Relaxed structures: amorphous Fe56P24Co20

A learned potential made each cell by melting and quenching, and DFT then relaxed it at 0 K.

A cell of the glass, with its volume free (20 Co, 56 Fe and 24 P atoms), relaxed in r2SCAN:
100
Lattice="10.4924 0 0 0 10.4924 0 0 0 10.4924" pbc="T T T"
Fe 0.844 1.273 0.19
Fe 7.792 3.259 0.168
Co 5.36 10.323 0.21
Fe 4.03 4.034 0.306
P 10.466 5.104 0.297
Fe 5.33 7.899 0.627
P 1.803 9.83 0.593
Fe 6.12 5.368 0.699
Fe 9.159 1.288 0.932
P 3.72 6.249 0.888
Co 7.753 9.603 0.925
P 2.238 2.687 1.25
Fe 10.114 9.482 1.312
Fe 10.484 3.286 1.616
Co 10.212 6.878 1.614
Fe 7.476 7.178 1.64
Fe 6.669 1.217 1.926
Fe 4.291 1.95 1.908
Fe 8.639 4.902 1.948
Fe 1.847 5.186 1.94
Fe 1.996 7.852 1.856
Fe 3.705 9.822 1.931
Fe 6.161 3.603 2.421
Fe 6.023 9.179 2.517
Fe 1 0.811 2.631
P 8.317 2.688 2.574
Fe 4.24 7.199 2.939
P 8.267 8.718 3.055
Fe 8.77 0.37 3.176
P 6.887 5.654 3.196
Co 2.121 3.04 3.366
P 5.224 0.522 3.539
P 4.175 3.67 3.525
Fe 0.098 8.885 3.603
Fe 10.407 4.707 3.749
P 2.281 9.407 3.669
P 0.661 6.741 3.79
Co 8.885 6.799 3.908
Fe 10.029 2.367 3.983
Fe 2.722 5.429 4.236
Fe 3.089 0.946 4.256
Fe 6.458 7.549 4.258
Co 8.114 4.079 4.351
Co 4.343 9.131 4.494
Fe 5.341 5.067 4.714
Fe 6.993 10.097 4.727
Fe 6.147 2.396 4.804
P 10.054 0.212 5.063
Fe 2.304 7.623 5.12
P 1.296 3.803 5.209
P 4.602 7.19 5.428
Co 1.252 1.683 5.463
Co 3.553 3.095 5.619
Co 8.32 1.598 5.658
Co 4.808 0.53 5.827
P 8.041 7.75 5.826
Fe 10.32 7.921 5.857
Fe 1.645 9.788 5.953
Co 0.885 5.73 6.149
Fe 8.969 5.681 6.204
Fe 9.725 3.417 6.509
Co 7.274 3.812 6.559
Fe 3.508 5.733 6.631
Fe 6.12 8.689 6.703
P 5.152 4.284 6.824
Fe 6.426 6.258 6.793
Fe 8.65 9.773 6.772
P 6.733 0.502 6.897
Fe 3 1.221 7.112
Fe 3.599 8.869 7.085
Fe 10.456 1.078 7.423
Fe 1.47 3.507 7.365
Co 5.421 2.25 7.494
Fe 1.623 7.477 7.756
P 0.107 9.179 7.758
Fe 8.959 7.502 8.1
Fe 7.904 2.02 8.216
Fe 4.827 0.166 8.37
Co 3.693 3.581 8.424
P 8.437 4.417 8.358
P 2.189 5.344 8.365
Co 10.432 5.349 8.513
Fe 1.931 10.113 8.664
P 1.658 1.913 8.782
P 5.147 8.453 8.818
Fe 6.201 4.414 8.947
Fe 7.208 9.509 8.861
Fe 4.305 6.224 9.062
Fe 6.751 6.921 9.126
Co 9.917 2.793 9.189
Fe 9.459 10.374 9.418
Fe 0.492 8.25 9.867
Co 1.586 3.804 9.977
Fe 3.205 8.445 9.958
Fe 5.505 2.312 10.059
P 7.316 0.895 10.165
Co 8.451 5.735 10.168
Co 1.794 6.33 10.251
P 8.72 7.989 10.336
Fe 3.309 0.983 10.35

A cell of the glass, with its volume free (20 Co, 56 Fe and 24 P atoms), relaxed in r2SCAN:
100
Lattice="10.4876 0 0 0 10.4876 0 0 0 10.4876" pbc="T T T"
Fe 7.463 0.697 0.09
Fe 7.669 3.532 0.072
Co 9.767 8.528 0.064
Co 4.313 4.585 0.363
Fe 2.942 6.663 0.352
Co 10.294 0.332 0.55
Fe 0.536 6.318 0.816
Co 10.081 4.126 0.861
Fe 2.51 0.466 1.007
Fe 5.613 2.198 1.076
P 8.196 7.4 1.137
Co 1.091 2.422 1.159
P 3.345 2.751 1.306
Fe 3.803 8.928 1.474
P 6.207 4.44 1.641
Fe 1.168 8.92 1.62
Fe 6.306 8.972 1.662
Fe 8.806 2.165 1.859
Fe 8.323 5.214 2.036
Fe 4.919 6.446 2.136
Fe 8.801 9.628 2.089
Fe 2.409 4.823 2.189
P 7.008 0.749 2.284
P 0.442 0.807 2.641
Fe 4.641 0.619 2.683
P 2.697 7.303 2.666
P 0.125 5.295 2.776
Fe 9.973 7.503 2.844
Co 4.584 3.621 2.964
Co 2.435 2.116 3.204
Fe 7.601 7.359 3.296
Fe 0.196 3.129 3.424
Fe 2.531 10.147 3.544
Fe 4.414 8.679 3.842
Fe 6.581 4.99 3.868
Fe 6.721 9.783 3.904
Fe 8.852 0.925 4.002
Fe 6.389 2.152 3.994
Co 8.437 3.371 3.987
Co 0.231 9.559 3.954
Fe 3.689 5.752 4.255
P 5.692 6.986 4.427
Co 9.184 5.526 4.477
Co 1.344 5.108 4.629
P 8.701 9.053 4.553
Fe 2.078 7.667 4.848
Fe 0.646 1.369 5.102
Fe 3.726 1.591 5.127
P 2.04 3.168 5.244
P 5.097 3.771 5.181
P 5.41 0.219 5.415
Co 10.076 7.563 5.438
Fe 7.665 6.928 5.715
P 1.527 9.827 5.717
P 8.257 2.255 5.889
Fe 10.124 3.65 5.949
Fe 7.686 0.134 6.097
Fe 5.817 8.544 6.091
Fe 7.275 4.351 6.198
Fe 3.614 9.604 6.216
Fe 5.27 5.778 6.332
Co 6.018 2.142 6.448
P 0.71 6.027 6.451
Fe 9.939 9.799 6.551
Co 2.835 5.786 6.752
Co 3.732 3.337 6.856
Fe 2.07 1.285 7.052
P 3.908 7.62 7.146
Fe 9.186 5.599 7.183
Fe 1.594 8.107 7.258
Co 9.977 1.657 7.367
P 7.66 8.818 7.513
Fe 1.432 3.684 7.62
Fe 4.387 0.902 7.685
Fe 6.927 6.69 8.045
Fe 9.635 7.822 8.14
Fe 7.787 2.351 8.227
Fe 6.604 0.215 8.258
Fe 5.58 4.1 8.354
Co 5.378 8.716 8.455
P 7.709 4.697 8.615
P 3.303 4.655 8.666
Co 0.91 5.885 8.663
Fe 8.961 10.399 8.798
Fe 9.873 3.889 8.88
Fe 4.572 6.373 8.876
Co 0.823 9.856 8.959
P 2.771 0.389 9.159
Fe 0.958 1.843 9.312
P 5.792 2.021 9.334
Fe 3.188 8.711 9.39
Fe 3.532 2.471 9.507
P 1.15 7.798 9.664
Fe 9.046 6.07 9.906
Fe 7.367 8.625 9.852
P 9.31 2.001 10.006
Fe 1.728 4.253 10.253
Fe 5.001 10.408 10.315
Co 6.544 5.965 10.482
P 5.157 7.763 10.486

A cell of the glass, with its volume free (20 Co, 56 Fe and 24 P atoms), relaxed in r2SCAN:
100
Lattice="10.4905 0 0 0 10.4905 0 0 0 10.4905" pbc="T T T"
Fe 8.423 3.725 0.034
P 2.054 6.145 0.33
P 3.737 9.469 0.284
Co 4.392 2.631 0.403
P 5.574 6.579 0.538
Fe 2.371 0.856 0.731
Fe 2.127 3.813 0.888
Fe 7.514 7.777 0.899
Fe 1.914 8.377 0.914
Co 0.051 0.083 0.989
P 6.814 10.016 1.178
Fe 7.041 2.203 1.319
Fe 10.116 8.038 1.395
P 10.247 4.048 1.502
Fe 6.145 4.581 1.464
Co 8.676 5.622 1.544
Fe 4.932 0.641 1.615
Co 5.131 8.417 1.599
Co 3.745 6.115 1.786
Co 9.346 2.098 2.098
P 3.971 4.021 2.137
Fe 0.802 5.97 2.205
Fe 8.644 9.748 2.312
Co 3.007 2.053 2.658
P 1.084 9.461 2.731
Fe 3.357 9.69 2.714
Fe 6.47 6.492 2.873
P 8.521 7.415 2.858
Fe 5.351 2.647 3.109
P 0.889 2.288 3.272
Fe 7.137 1.123 3.425
P 4.408 7.441 3.445
Fe 7.571 3.816 3.475
Co 10.327 0.405 3.623
Fe 2.026 7.513 3.574
Fe 6.18 9.187 3.642
Co 9.992 4.121 3.693
Fe 2.357 4.617 3.673
Fe 4.934 4.862 4.106
Fe 10.106 8.309 4.11
Fe 4.682 0.691 4.284
Fe 2.181 0.629 4.453
Fe 8.481 6.049 4.583
P 8.552 10.117 4.581
Fe 9.013 2.05 4.745
Fe 0.662 5.839 4.863
Fe 3.767 8.945 5.013
Co 3.527 2.841 5.085
Fe 3.424 6.454 5.3
Fe 5.989 6.978 5.26
Fe 0.918 3.101 5.424
Fe 6.019 2.742 5.543
Fe 6.793 0.437 5.669
P 6.869 4.976 5.725
P 9.796 7.255 6.024
P 5.649 9.088 6.037
Fe 0.043 10.001 6.018
Fe 9.134 4.058 6.161
Fe 7.916 8.603 6.153
Fe 2.167 4.806 6.446
Fe 1.612 7.695 6.409
P 2.306 9.836 6.4
Co 4.233 0.66 6.72
Co 4.772 4.718 6.7
P 10.056 1.745 6.842
Fe 1.741 1.35 6.956
P 3.222 2.946 7.253
Co 8.215 6.32 7.267
P 6.854 1.706 7.5
Fe 8.552 0.044 7.559
Fe 0.28 5.847 7.567
Fe 3.931 8.671 7.636
P 3.462 6.38 7.662
Fe 5.764 7.077 7.744
Fe 6.973 4.119 7.831
Fe 9.967 8.461 7.914
Co 6.291 9.912 7.891
Fe 0.714 3.375 8.031
Co 8.803 2.43 8.445
Co 5.029 2.627 8.357
P 9.124 4.678 8.553
P 7.687 8.106 8.551
Fe 2.236 9.972 8.811
Co 0.086 0.572 8.917
Fe 1.584 7.306 8.874
Fe 2.55 4.622 8.989
Co 2.525 2.079 9.239
Fe 4.979 5.197 9.243
Fe 4.404 0.519 9.271
Fe 7.265 5.838 9.668
Fe 6.749 1.04 9.76
Fe 9.397 6.96 9.799
Fe 3.792 7.318 9.831
Fe 5.826 8.888 9.829
P 0.306 9.013 9.893
P 6.256 3.458 9.963
Co 8.576 9.595 10.03
Co 0.25 5.042 10.074
P 8.929 1.291 10.43
Fe 0.425 2.486 10.4

A cell of the glass, with its volume free (20 Co, 56 Fe and 24 P atoms), relaxed in r2SCAN:
100
Lattice="10.5051 0 0 0 10.5051 0 0 0 10.5051" pbc="T T T"
Fe 10.139 1.449 0.122
P 7.048 8.784 0.132
Co 8.957 5.45 0.253
Fe 9.144 8.181 0.329
Fe 5.423 10.179 0.263
Fe 2.476 4.319 0.495
Fe 2.187 0.142 0.632
Fe 4.815 5.524 0.623
P 7.07 4.655 0.811
Co 3.484 8.368 0.885
Fe 3.941 2.012 1.315
Fe 7.914 0.791 1.367
Co 6.379 2.754 1.394
Fe 7.192 6.892 1.423
Co 9.01 3.31 1.616
Fe 1.086 8.295 1.553
P 9.934 6.657 1.748
Co 2.473 6.354 1.855
P 4.104 10.289 2.018
Fe 1.263 2.275 2.053
Fe 5.559 8.463 2.084
Co 10.207 10.252 2.111
Fe 0.674 4.697 2.269
Fe 3.396 4.066 2.704
Co 6.032 4.892 2.748
P 4.483 6.4 2.791
Fe 5.893 0.833 2.927
P 9.507 1.63 2.87
Fe 8.465 5.334 2.949
Fe 8.801 8.277 3.019
Fe 2.111 10.16 2.95
P 5.248 2.969 3.343
Fe 7.542 2.541 3.624
P 2.065 7.892 3.637
P 6.852 9.419 3.698
Co 0.014 6.632 3.922
Fe 3.412 1.577 3.99
Fe 6.346 7.096 4.006
Fe 9.84 3.658 4.053
Co 4.497 9.758 4.129
P 1.672 3.381 4.177
Fe 0.695 1.114 4.317
Fe 2.371 5.606 4.262
Co 0.297 9.136 4.259
Fe 8.814 10.437 4.395
P 8.459 6.693 4.843
Fe 4.777 5.115 4.884
Fe 3.976 7.472 5.008
Fe 7.352 4.677 5.1
Fe 2.442 9.755 5.437
Fe 6.519 0.368 5.513
Fe 5.832 2.656 5.533
Fe 8.523 1.951 5.811
Fe 1.568 7.446 5.799
Fe 7.312 8.569 5.808
Fe 3.152 3.492 5.955
Co 0.478 2.731 6.075
P 9.285 4.133 6.228
Fe 0.844 5.147 6.195
Fe 9.687 8.182 6.168
P 4.885 9.176 6.173
Fe 4.159 0.84 6.37
Co 10.489 0.181 6.453
P 1.969 1.252 6.654
Fe 5.676 7.047 6.812
Fe 3.182 5.84 6.879
Fe 8.227 6.158 7.022
Fe 5.571 4.646 7.085
P 8.296 10.276 7.123
P 1.282 9.109 7.379
P 4.604 2.662 7.547
Co 7.626 3.68 7.539
Co 3.444 8.216 7.618
Fe 6.679 1.558 7.773
Fe 0.841 7.002 7.996
Fe 5.768 9.795 8.108
Fe 9.506 1.805 8.178
Fe 1.428 2.899 8.262
Fe 9.72 4.753 8.428
Fe 7.59 8.233 8.358
Co 9.891 9.266 8.5
P 1.549 5.075 8.707
P 4.847 5.931 8.747
Co 1.244 0.588 8.778
Co 3.531 4.135 8.773
P 9.337 6.967 8.979
Co 4.046 1.349 9.24
Fe 7.11 5.816 9.177
P 3.775 9.582 9.414
Fe 7.892 0.135 9.497
Fe 5.77 3.68 9.486
Fe 1.761 8.691 9.54
Fe 8.153 3.026 9.837
Fe 2.929 6.665 9.778
Co 5.309 7.781 9.764
P 6.191 1.548 10.131
P 2.128 2.17 10.271
Fe 0.173 3.699 10.377
Co 0.7 6.266 10.443
P 0.089 9.801 10.497
